Relaxed structures: Fm-3m Au(111) on Pnma BaBr2(100)

14 cells of Au(111) on 2 of BaBr2(100), with [1-21] along [010]; the film is strained by −1.9% and −2.5% in the plane and +3.0% along its normal. The learned potential PET-MAD placed the film on the substrate, for up to three pairs of terminations. DFT then relaxed up to 6 Å on each side of the interface, with the rest of the substrate held and the rest of the film rigid, and the same atoms of each slab alone.

The interface (70 Au, 20 Ba and 40 Br atoms), relaxed in r2SCAN+rVV10:
130
Lattice="4.9392 0 0 0 19.8478 0 0 0 46.08" pbc="T T F"
Br 1.23 3.157 7.128
Br 1.23 13.081 7.128
Br 1.233 9.136 7.386
Br 1.233 19.059 7.386
Ba 3.701 1.277 8.435
Ba 3.701 11.201 8.435
Ba 1.237 6.182 8.742
Ba 1.237 16.105 8.742
Br 3.708 4.383 9.56
Br 3.708 14.307 9.56
Br 3.709 8.252 10.328
Br 3.709 18.176 10.328
Br 1.233 1.644 10.906
Br 1.233 11.567 10.906
Br 1.234 5.674 11.929
Br 1.234 15.598 11.929
Ba 3.704 3.784 12.776
Ba 1.235 8.746 12.757
Ba 3.704 13.708 12.776
Ba 1.235 18.67 12.757
Br 3.704 0.692 13.641
Br 3.704 10.616 13.641
Br 3.704 6.655 14.595
Br 3.704 16.579 14.595
Br 1.235 3.269 15.058
Br 1.235 13.193 15.058
Br 1.235 9.232 16.012
Br 1.235 19.155 16.012
Ba 3.704 1.178 16.896
Ba 1.235 6.14 16.877
Ba 3.704 11.102 16.896
Ba 1.235 16.064 16.877
Br 3.704 4.269 17.762
Br 3.704 14.193 17.762
Br 3.704 8.231 18.716
Br 3.704 18.155 18.716
Br 1.235 1.693 19.178
Br 1.235 11.617 19.178
Br 1.235 5.654 20.133
Br 1.235 15.578 20.133
Ba 3.704 3.784 21.017
Ba 1.235 8.746 20.998
Ba 3.704 13.708 21.017
Ba 1.235 18.67 20.998
Br 3.703 0.707 21.907
Br 3.704 10.634 21.911
Br 3.704 6.679 22.776
Br 3.7 16.604 22.775
Br 1.236 3.282 23.359
Br 1.23 13.208 23.372
Br 1.234 9.377 24.255
Br 1.227 19.295 24.256
Ba 1.232 6.178 25.126
Ba 1.227 16.097 25.121
Ba 3.695 1.189 25.208
Ba 3.705 11.105 25.225
Br 3.702 4.249 26.06
Br 3.696 14.191 26.087
Br 3.7 7.96 26.381
Br 3.695 17.878 26.375
Au 1.157 1.987 28.889
Au 1.154 10.508 28.908
Au 3.625 11.889 28.929
Au 3.627 0.61 28.954
Au 3.623 3.395 28.992
Au 1.155 4.82 29.041
Au 1.153 13.304 28.996
Au 3.623 14.722 29.05
Au 1.153 19.036 29.047
Au 3.625 6.223 29.113
Au 1.154 7.656 29.102
Au 3.619 9.104 29.056
Au 1.154 16.146 29.075
Au 3.62 17.587 29.102
Au 0.36 0.581 31.485
Au 2.825 1.985 31.475
Au 0.362 3.386 31.473
Au 2.839 4.801 31.503
Au 0.371 6.233 31.515
Au 2.845 7.669 31.516
Au 0.367 9.095 31.484
Au 2.827 10.501 31.477
Au 0.359 11.906 31.479
Au 2.837 13.314 31.484
Au 0.37 14.726 31.493
Au 2.852 16.16 31.496
Au 0.376 17.592 31.494
Au 2.843 19.013 31.49
Au 2.067 0.567 33.908
Au 4.537 1.984 33.908
Au 2.067 3.402 33.908
Au 4.537 4.82 33.908
Au 2.067 6.237 33.908
Au 4.537 7.655 33.908
Au 2.067 9.073 33.908
Au 4.537 10.491 33.908
Au 2.067 11.908 33.908
Au 4.537 13.326 33.908
Au 2.067 14.744 33.908
Au 4.537 16.161 33.908
Au 2.067 17.579 33.908
Au 4.537 18.997 33.908
Au 3.715 0.561 36.358
Au 1.245 1.978 36.358
Au 3.715 3.396 36.358
Au 1.245 4.814 36.358
Au 3.715 6.231 36.358
Au 1.245 7.649 36.358
Au 3.715 9.067 36.358
Au 1.245 10.485 36.358
Au 3.715 11.902 36.358
Au 1.245 13.32 36.358
Au 3.715 14.738 36.358
Au 1.245 16.155 36.358
Au 3.715 17.573 36.358
Au 1.245 18.991 36.358
Au 0.423 0.561 38.87
Au 2.893 1.979 38.87
Au 0.423 3.397 38.87
Au 2.893 4.815 38.87
Au 0.423 6.232 38.87
Au 2.893 7.65 38.87
Au 0.423 9.068 38.87
Au 2.893 10.485 38.87
Au 0.423 11.903 38.87
Au 2.893 13.321 38.87
Au 0.423 14.738 38.87
Au 2.893 16.156 38.87
Au 0.423 17.574 38.87
Au 2.893 18.991 38.87

The slab of Pnma BaBr2(100) alone (20 Ba and 40 Br atoms), relaxed in r2SCAN+rVV10:
60
Lattice="4.9392 0 0 0 19.8478 0 0 0 33.6" pbc="T T F"
Br 1.23 3.157 7.043
Br 1.23 13.081 7.043
Br 1.233 9.136 7.302
Br 1.233 19.059 7.302
Ba 3.701 1.277 8.35
Ba 3.701 11.201 8.35
Ba 1.237 6.182 8.658
Ba 1.237 16.105 8.658
Br 3.708 4.383 9.475
Br 3.708 14.307 9.475
Br 3.709 8.252 10.243
Br 3.709 18.176 10.243
Br 1.233 1.644 10.821
Br 1.233 11.567 10.821
Br 1.234 5.674 11.845
Br 1.234 15.598 11.845
Ba 3.704 3.784 12.691
Ba 1.235 8.746 12.672
Ba 3.704 13.708 12.691
Ba 1.235 18.67 12.672
Br 3.704 0.692 13.556
Br 3.704 10.616 13.556
Br 3.704 6.655 14.511
Br 3.704 16.579 14.511
Br 1.235 3.269 14.973
Br 1.235 13.193 14.973
Br 1.235 9.232 15.927
Br 1.235 19.155 15.927
Ba 3.704 1.178 16.812
Ba 1.235 6.14 16.793
Ba 3.704 11.102 16.812
Ba 1.235 16.064 16.793
Br 3.704 4.269 17.677
Br 3.704 14.193 17.677
Br 3.704 8.231 18.631
Br 3.704 18.155 18.631
Br 1.235 1.693 19.094
Br 1.235 11.617 19.094
Br 1.235 5.654 20.048
Br 1.235 15.578 20.048
Ba 3.704 3.784 20.932
Ba 1.235 8.746 20.913
Ba 3.704 13.708 20.932
Ba 1.235 18.67 20.913
Br 3.704 0.713 21.758
Br 3.704 10.636 21.758
Br 3.707 6.606 22.781
Br 3.707 16.53 22.781
Br 1.238 3.286 23.357
Br 1.238 13.21 23.357
Br 1.239 9.345 24.126
Br 1.239 19.269 24.126
Ba 3.708 1.224 24.947
Ba 3.708 11.148 24.947
Ba 1.235 6.24 25.26
Ba 1.235 16.164 25.26
Br 3.707 4.177 26.298
Br 3.707 14.101 26.298
Br 3.705 8.119 26.557
Br 3.705 18.043 26.557

The strained slab of Fm-3m Au(111) alone (70 Au atoms), relaxed in r2SCAN+rVV10:
70
Lattice="4.9392 0 0 0 19.8478 0 0 0 23.04" pbc="T T F"
Au 3.608 0.568 6.642
Au 1.139 1.986 6.642
Au 3.608 3.403 6.642
Au 1.139 4.821 6.642
Au 3.608 6.239 6.642
Au 1.139 7.656 6.642
Au 3.608 9.074 6.642
Au 1.139 10.492 6.642
Au 3.609 11.909 6.642
Au 1.139 13.327 6.642
Au 3.609 14.745 6.642
Au 1.139 16.163 6.643
Au 3.609 17.58 6.643
Au 1.139 18.998 6.643
Au 0.331 0.566 9.114
Au 2.801 1.984 9.115
Au 0.331 3.402 9.115
Au 2.8 4.819 9.114
Au 0.331 6.237 9.115
Au 2.8 7.655 9.115
Au 0.331 9.072 9.114
Au 2.8 10.49 9.115
Au 0.331 11.908 9.115
Au 2.801 13.325 9.115
Au 0.332 14.743 9.115
Au 2.801 16.161 9.115
Au 0.332 17.579 9.115
Au 2.801 18.996 9.115
Au 2.001 0.563 11.524
Au 4.471 1.981 11.524
Au 2.001 3.398 11.524
Au 4.471 4.816 11.524
Au 2.001 6.234 11.524
Au 4.471 7.651 11.524
Au 2.001 9.069 11.524
Au 4.471 10.487 11.524
Au 2.001 11.904 11.524
Au 4.471 13.322 11.524
Au 2.001 14.74 11.524
Au 4.471 16.157 11.524
Au 2.001 17.575 11.524
Au 4.471 18.993 11.524
Au 3.649 0.557 13.974
Au 1.179 1.975 13.974
Au 3.649 3.392 13.974
Au 1.179 4.81 13.974
Au 3.649 6.228 13.974
Au 1.179 7.645 13.974
Au 3.649 9.063 13.974
Au 1.179 10.481 13.974
Au 3.649 11.899 13.974
Au 1.179 13.316 13.974
Au 3.649 14.734 13.974
Au 1.179 16.152 13.974
Au 3.649 17.569 13.974
Au 1.179 18.987 13.974
Au 0.357 0.558 16.486
Au 2.826 1.975 16.486
Au 0.357 3.393 16.486
Au 2.826 4.811 16.486
Au 0.357 6.228 16.486
Au 2.826 7.646 16.486
Au 0.357 9.064 16.486
Au 2.826 10.482 16.486
Au 0.357 11.899 16.486
Au 2.826 13.317 16.486
Au 0.357 14.735 16.486
Au 2.826 16.152 16.486
Au 0.357 17.57 16.486
Au 2.826 18.988 16.486

The interface (70 Au, 20 Ba and 40 Br atoms), relaxed in r2SCAN+rVV10:
130
Lattice="4.9392 0 0 0 19.8478 0 0 0 46.08" pbc="T T F"
Br 3.713 6.532 6.598
Br 3.713 16.456 6.598
Br 1.242 9.693 7.466
Br 1.242 19.617 7.466
Ba 1.242 6.434 8.521
Ba 1.242 16.358 8.521
Ba 3.71 1.099 8.907
Ba 3.71 11.023 8.907
Br 3.703 4.207 9.477
Br 3.703 14.131 9.477
Br 3.707 8.261 10.535
Br 3.707 18.185 10.535
Br 1.238 1.682 11.089
Br 1.238 11.606 11.089
Br 1.235 5.663 11.879
Br 1.235 15.587 11.879
Ba 3.704 3.784 12.846
Ba 1.235 8.746 12.826
Ba 3.704 13.708 12.846
Ba 1.235 18.67 12.826
Br 3.704 0.692 13.711
Br 3.704 10.616 13.711
Br 3.704 6.655 14.665
Br 3.704 16.579 14.665
Br 1.235 3.269 15.128
Br 1.235 13.193 15.128
Br 1.235 9.232 16.082
Br 1.235 19.155 16.082
Ba 1.235 6.14 16.947
Ba 1.235 16.064 16.947
Ba 3.704 1.178 16.966
Ba 3.704 11.102 16.966
Br 3.704 4.269 17.831
Br 3.704 14.193 17.831
Br 3.704 8.231 18.785
Br 3.704 18.155 18.785
Br 1.235 1.693 19.248
Br 1.235 11.617 19.248
Br 1.235 5.654 20.202
Br 1.235 15.578 20.202
Ba 3.704 3.784 21.087
Ba 1.235 8.746 21.067
Ba 3.704 13.708 21.087
Ba 1.235 18.67 21.067
Br 3.704 10.612 21.943
Br 3.704 0.684 21.955
Br 3.704 6.625 22.927
Br 3.704 16.541 22.935
Br 1.235 3.313 23.363
Br 1.234 13.237 23.358
Br 1.233 9.155 24.428
Br 1.234 19.071 24.452
Ba 3.703 1.417 25.127
Ba 3.701 11.345 25.106
Ba 1.234 6.085 25.28
Ba 1.232 15.993 25.278
Br 3.704 4.501 26.305
Br 3.702 14.409 26.321
Br 1.232 1.84 26.989
Br 1.232 11.708 26.965
Au 1.224 6.488 29.365
Au 3.694 7.886 29.415
Au 3.691 16.421 29.443
Au 1.221 17.802 29.395
Au 3.692 5.086 29.52
Au 1.223 9.267 29.547
Au 1.219 15.024 29.523
Au 3.688 19.212 29.514
Au 1.216 0.76 29.645
Au 1.22 3.694 29.631
Au 3.687 10.695 29.641
Au 3.685 13.598 29.622
Au 3.687 2.229 29.687
Au 1.214 12.167 29.685
Au 2.909 0.78 32.042
Au 2.908 3.664 32.044
Au 0.422 5.083 32.019
Au 2.884 6.484 31.996
Au 0.415 7.878 32.008
Au 2.896 9.28 32.028
Au 0.445 10.705 32.044
Au 2.917 12.145 32.045
Au 0.443 13.581 32.038
Au 2.9 15.007 32.024
Au 0.42 16.41 32.011
Au 2.889 17.804 32.008
Au 0.43 19.211 32.014
Au 0.451 2.222 32.054
Au 4.605 0.799 34.444
Au 2.135 2.217 34.444
Au 4.605 3.634 34.444
Au 2.135 5.052 34.444
Au 4.605 6.47 34.444
Au 2.135 7.888 34.444
Au 4.605 9.305 34.444
Au 2.135 10.723 34.444
Au 4.605 12.141 34.444
Au 2.135 13.558 34.444
Au 4.605 14.976 34.444
Au 2.135 16.394 34.444
Au 4.605 17.811 34.444
Au 2.135 19.229 34.444
Au 1.313 0.793 36.894
Au 3.783 2.211 36.894
Au 1.313 3.628 36.894
Au 3.783 5.046 36.894
Au 1.313 6.464 36.894
Au 3.783 7.882 36.894
Au 1.313 9.299 36.894
Au 3.783 10.717 36.894
Au 1.313 12.135 36.894
Au 3.783 13.552 36.894
Au 1.313 14.97 36.894
Au 3.783 16.388 36.894
Au 1.313 17.805 36.894
Au 3.783 19.223 36.894
Au 2.961 0.794 39.406
Au 0.491 2.212 39.406
Au 2.961 3.629 39.406
Au 0.491 5.047 39.406
Au 2.961 6.465 39.406
Au 0.491 7.882 39.406
Au 2.961 9.3 39.406
Au 0.491 10.718 39.406
Au 2.961 12.135 39.406
Au 0.491 13.553 39.406
Au 2.961 14.971 39.406
Au 0.491 16.389 39.406
Au 2.961 17.806 39.406
Au 0.491 19.224 39.406
